Relaxed structures from a DFT study of Me-amd adsorbed on Ru(10-11)

They can include metastable forms and reference structures, such as a clean host or a free molecule. Learned potentials proposed many of the starting structures, and made any amorphous part.

A slab (C4H9N2Ru56), relaxed in rev-vdW-DF2 with the first 28 atoms held:
71
Lattice="9.7555 0 0 -4.8777 9.4871 0 0 0 25" pbc="T T F"
Ru 3.493 0 6
Ru 8.371 1.355 6
Ru 3.493 2.711 6
Ru -1.385 4.066 6
Ru 3.493 5.421 6
Ru -1.385 6.777 6
Ru 3.493 8.132 6
Ru 0.866 0 6.343
Ru 5.743 1.355 6.343
Ru 0.866 2.711 6.343
Ru 5.744 4.066 6.343
Ru 0.866 5.421 6.343
Ru 5.744 6.777 6.343
Ru 0.866 8.132 6.343
Ru 7.241 0 8.058
Ru 2.363 1.355 8.058
Ru 7.241 2.711 8.058
Ru 2.363 4.066 8.058
Ru -2.515 5.421 8.058
Ru 2.363 6.777 8.058
Ru -2.515 8.132 8.058
Ru 4.614 0 8.401
Ru -0.264 1.355 8.401
Ru 4.614 2.711 8.401
Ru -0.264 4.066 8.401
Ru 4.614 5.421 8.401
Ru -0.264 6.777 8.401
Ru 4.614 8.132 8.401
Ru 1.22 5.438 10.111
Ru 1.225 8.13 10.113
Ru 6.098 1.355 10.15
Ru 1.22 2.726 10.15
Ru 6.1 4.08 10.156
Ru 6.097 6.783 10.165
Ru -3.654 9.485 10.155
Ru 8.357 0.001 10.495
Ru 3.462 1.358 10.477
Ru 8.343 2.718 10.478
Ru 3.474 4.076 10.49
Ru -1.409 5.425 10.479
Ru 3.462 6.781 10.494
Ru -1.408 8.138 10.48
Ru 0.142 1.378 12.128
Ru 5.022 2.699 12.127
Ru 0.156 4.085 12.139
Ru 0.143 6.782 12.134
Ru 0.161 9.48 12.139
Ru 5.01 5.436 12.192
Ru 5.016 8.129 12.192
Ru 2.375 0.009 12.427
Ru 7.218 1.385 12.417
Ru 2.342 2.694 12.416
Ru 7.252 4.068 12.429
Ru -2.488 6.778 12.442
Ru 2.319 5.393 12.551
Ru 2.323 8.174 12.561
N 3.86 5.577 13.946
N 3.878 8.008 13.949
C 3.217 6.799 14.285
H 9.36 0.424 14.582
H 4.475 3.683 14.592
C 4.076 4.608 15.034
C 4.088 8.987 15.029
H 1.671 5.923 15.507
C 2.327 6.802 15.513
H 1.678 7.687 15.509
H 3.148 4.366 15.573
H 3.159 9.229 15.567
H 4.822 5.011 15.742
H 4.836 8.593 15.74
H 2.917 6.798 16.447

A slab (C4H9N2Ru56), relaxed in rev-vdW-DF2 with the first 28 atoms held:
71
Lattice="9.7555 0 0 -4.8777 9.4871 0 0 0 25" pbc="T T F"
Ru 3.493 0 6
Ru 8.371 1.355 6
Ru 3.493 2.711 6
Ru -1.385 4.066 6
Ru 3.493 5.421 6
Ru -1.385 6.777 6
Ru 3.493 8.132 6
Ru 0.866 0 6.343
Ru 5.743 1.355 6.343
Ru 0.866 2.711 6.343
Ru 5.744 4.066 6.343
Ru 0.866 5.421 6.343
Ru 5.744 6.777 6.343
Ru 0.866 8.132 6.343
Ru 7.241 0 8.058
Ru 2.363 1.355 8.058
Ru 7.241 2.711 8.058
Ru 2.363 4.066 8.058
Ru -2.515 5.421 8.058
Ru 2.363 6.777 8.058
Ru -2.515 8.132 8.058
Ru 4.614 0 8.401
Ru -0.264 1.355 8.401
Ru 4.614 2.711 8.401
Ru -0.264 4.066 8.401
Ru 4.614 5.421 8.401
Ru -0.264 6.777 8.401
Ru 4.614 8.132 8.401
Ru 6.101 1.373 10.109
Ru 6.107 4.063 10.114
Ru 1.214 0.023 10.164
Ru 1.225 2.717 10.155
Ru 1.217 5.419 10.158
Ru 6.097 6.777 10.152
Ru 1.222 8.147 10.15
Ru 8.347 0.013 10.497
Ru 3.468 1.36 10.472
Ru 8.351 2.711 10.502
Ru 3.471 4.075 10.474
Ru -1.403 5.418 10.497
Ru 3.466 6.778 10.48
Ru -1.409 8.14 10.479
Ru 5.026 0.019 12.138
Ru 5.045 2.716 12.136
Ru 5.041 5.409 12.142
Ru 0.133 6.796 12.131
Ru 5.016 8.119 12.13
Ru 0.137 1.351 12.248
Ru 0.135 4.087 12.204
Ru 2.423 2.72 12.425
Ru 2.373 5.44 12.423
Ru -2.541 6.805 12.421
Ru 2.333 8.113 12.416
Ru -2.504 9.478 12.427
Ru 7.178 1.348 12.525
Ru 7.206 4.077 12.534
N 8.685 1.446 13.98
N -0.996 3.87 13.958
C -0.365 2.632 14.23
H 3.328 9.003 14.642
H -1.428 5.793 14.663
C 8.725 0.406 15.026
C -0.96 4.873 15.041
H 1.36 3.479 15.215
H -0.003 0.108 15.285
H 1.302 1.711 15.255
C 0.689 2.617 15.319
H 0.067 5.123 15.348
H 8.199 0.768 15.926
H -1.534 4.508 15.909
H 0.224 2.656 16.321

A slab (C4H9N2Ru56), relaxed in rev-vdW-DF2 with the first 28 atoms held:
71
Lattice="9.7555 0 0 -4.8777 9.4871 0 0 0 25" pbc="T T F"
Ru 3.493 0 6
Ru 8.371 1.355 6
Ru 3.493 2.711 6
Ru -1.385 4.066 6
Ru 3.493 5.421 6
Ru -1.385 6.777 6
Ru 3.493 8.132 6
Ru 0.866 0 6.343
Ru 5.743 1.355 6.343
Ru 0.866 2.711 6.343
Ru 5.744 4.066 6.343
Ru 0.866 5.421 6.343
Ru 5.744 6.777 6.343
Ru 0.866 8.132 6.343
Ru 7.241 0 8.058
Ru 2.363 1.355 8.058
Ru 7.241 2.711 8.058
Ru 2.363 4.066 8.058
Ru -2.515 5.421 8.058
Ru 2.363 6.777 8.058
Ru -2.515 8.132 8.058
Ru 4.614 0 8.401
Ru -0.264 1.355 8.401
Ru 4.614 2.711 8.401
Ru -0.264 4.066 8.401
Ru 4.614 5.421 8.401
Ru -0.264 6.777 8.401
Ru 4.614 8.132 8.401
Ru 6.102 4.084 10.109
Ru 6.106 6.774 10.114
Ru 1.219 0 10.152
Ru 6.1 1.37 10.15
Ru 1.214 2.733 10.164
Ru 1.225 5.427 10.155
Ru 1.217 8.13 10.158
Ru 8.344 0.002 10.48
Ru 3.469 1.364 10.479
Ru 8.347 2.723 10.497
Ru 3.468 4.071 10.472
Ru -1.404 5.422 10.501
Ru 3.471 6.786 10.474
Ru -1.403 8.129 10.497
Ru 5.011 0.02 12.131
Ru 0.138 1.343 12.13
Ru 5.026 2.729 12.138
Ru 5.045 5.427 12.136
Ru 5.04 8.12 12.142
Ru 0.137 4.061 12.246
Ru 0.135 6.798 12.206
Ru 2.336 0.028 12.42
Ru 7.21 1.337 12.416
Ru 2.374 2.702 12.427
Ru 2.423 5.43 12.425
Ru 2.373 8.15 12.423
Ru 7.178 4.059 12.526
Ru -2.55 6.788 12.533
N -1.068 4.162 13.979
N -1 6.585 13.959
C -0.366 5.35 14.23
H 8.215 2.23 14.64
H -1.437 8.508 14.66
C -1.026 3.122 15.026
C -0.964 7.591 15.039
H 1.356 6.201 15.217
H 0.002 2.829 15.288
H 1.304 4.433 15.255
C 0.688 5.337 15.32
H 0.063 7.845 15.343
H -1.557 3.482 15.924
H -1.535 7.225 15.91
H 0.222 5.372 16.322

A slab (C4H9N2Ru56), relaxed in rev-vdW-DF2 with the first 28 atoms held:
71
Lattice="9.7555 0 0 -4.8777 9.4871 0 0 0 25" pbc="T T F"
Ru 3.493 0 6
Ru 8.371 1.355 6
Ru 3.493 2.711 6
Ru -1.385 4.066 6
Ru 3.493 5.421 6
Ru -1.385 6.777 6
Ru 3.493 8.132 6
Ru 0.866 0 6.343
Ru 5.743 1.355 6.343
Ru 0.866 2.711 6.343
Ru 5.744 4.066 6.343
Ru 0.866 5.421 6.343
Ru 5.744 6.777 6.343
Ru 0.866 8.132 6.343
Ru 7.241 0 8.058
Ru 2.363 1.355 8.058
Ru 7.241 2.711 8.058
Ru 2.363 4.066 8.058
Ru -2.515 5.421 8.058
Ru 2.363 6.777 8.058
Ru -2.515 8.132 8.058
Ru 4.614 0 8.401
Ru -0.264 1.355 8.401
Ru 4.614 2.711 8.401
Ru -0.264 4.066 8.401
Ru 4.614 5.421 8.401
Ru -0.264 6.777 8.401
Ru 4.614 8.132 8.401
Ru 6.097 1.366 10.149
Ru 6.105 4.073 10.136
Ru 6.098 6.782 10.148
Ru 1.218 0.011 10.155
Ru 1.227 2.719 10.161
Ru 1.229 5.429 10.159
Ru 1.219 8.136 10.156
Ru 8.348 0.001 10.482
Ru 3.472 1.362 10.489
Ru -1.373 2.727 10.493
Ru 3.464 4.071 10.481
Ru -1.374 5.416 10.494
Ru 3.472 6.782 10.488
Ru -1.405 8.144 10.482
Ru 5.007 0.007 12.148
Ru 0.133 1.345 12.146
Ru 5.021 2.7 12.131
Ru 5.015 5.446 12.13
Ru 0.135 6.798 12.146
Ru 5.008 8.136 12.147
Ru 0.093 4.073 12.221
Ru 2.341 0.001 12.428
Ru 7.222 1.35 12.418
Ru 7.196 4.072 12.399
Ru -2.535 6.797 12.417
Ru 2.342 8.14 12.428
Ru 2.392 2.698 12.48
Ru 2.383 5.434 12.482
N 2.434 4.071 14.203
N 0.116 4.079 14.294
H 4.521 4.269 14.331
H -1.914 4.584 14.455
C 1.262 3.943 14.928
C -1.135 4.036 15.035
C 3.671 4.094 15.009
H -1.48 3.001 15.194
H 3.853 3.132 15.517
H 3.649 4.912 15.749
H -1.071 4.568 15.999
C 1.332 3.638 16.398
H 2.091 2.869 16.587
H 0.377 3.271 16.782
H 1.622 4.532 16.973

A slab (C4H9N2Ru56), relaxed in rev-vdW-DF2 with the first 28 atoms held:
71
Lattice="9.7555 0 0 -4.8777 9.4871 0 0 0 25" pbc="T T F"
Ru 3.493 0 6
Ru 8.371 1.355 6
Ru 3.493 2.711 6
Ru -1.385 4.066 6
Ru 3.493 5.421 6
Ru -1.385 6.777 6
Ru 3.493 8.132 6
Ru 0.866 0 6.343
Ru 5.743 1.355 6.343
Ru 0.866 2.711 6.343
Ru 5.744 4.066 6.343
Ru 0.866 5.421 6.343
Ru 5.744 6.777 6.343
Ru 0.866 8.132 6.343
Ru 7.241 0 8.058
Ru 2.363 1.355 8.058
Ru 7.241 2.711 8.058
Ru 2.363 4.066 8.058
Ru -2.515 5.421 8.058
Ru 2.363 6.777 8.058
Ru -2.515 8.132 8.058
Ru 4.614 0 8.401
Ru -0.264 1.355 8.401
Ru 4.614 2.711 8.401
Ru -0.264 4.066 8.401
Ru 4.614 5.421 8.401
Ru -0.264 6.777 8.401
Ru 4.614 8.132 8.401
Ru 1.229 0.006 10.129
Ru 1.229 2.717 10.15
Ru 6.107 4.077 10.149
Ru 6.105 6.787 10.129
Ru 6.108 1.36 10.154
Ru 1.231 5.433 10.154
Ru 1.233 8.141 10.152
Ru 8.372 0.009 10.48
Ru 3.471 1.349 10.498
Ru -1.396 2.721 10.483
Ru 3.481 4.069 10.483
Ru -1.405 5.439 10.497
Ru 3.492 6.782 10.48
Ru -1.424 8.138 10.518
Ru 5.045 0.001 12.141
Ru 0.156 1.36 12.136
Ru 5.019 2.712 12.142
Ru 0.14 4.076 12.144
Ru 5.031 5.427 12.134
Ru 0.165 6.787 12.142
Ru 5.028 8.136 12.13
Ru 7.24 1.367 12.428
Ru 2.354 2.739 12.425
Ru 7.233 4.053 12.425
Ru 2.362 5.427 12.428
Ru 2.371 8.14 12.427
Ru 2.379 0.005 12.541
Ru -2.5 6.787 12.539
N -2.142 6.975 14.534
N -2.125 9.298 14.533
H 2.368 1.859 14.759
H 7.176 4.937 14.759
C -1.937 8.135 15.175
C 2.887 1.051 15.303
C -2.044 5.733 15.306
H 3.944 1.347 15.413
H -0.996 5.41 15.425
H 2.414 0.973 16.295
H -2.522 5.824 16.294
C -1.453 8.132 16.606
H -0.857 7.237 16.813
H -0.823 9.006 16.804
H -2.292 8.153 17.321
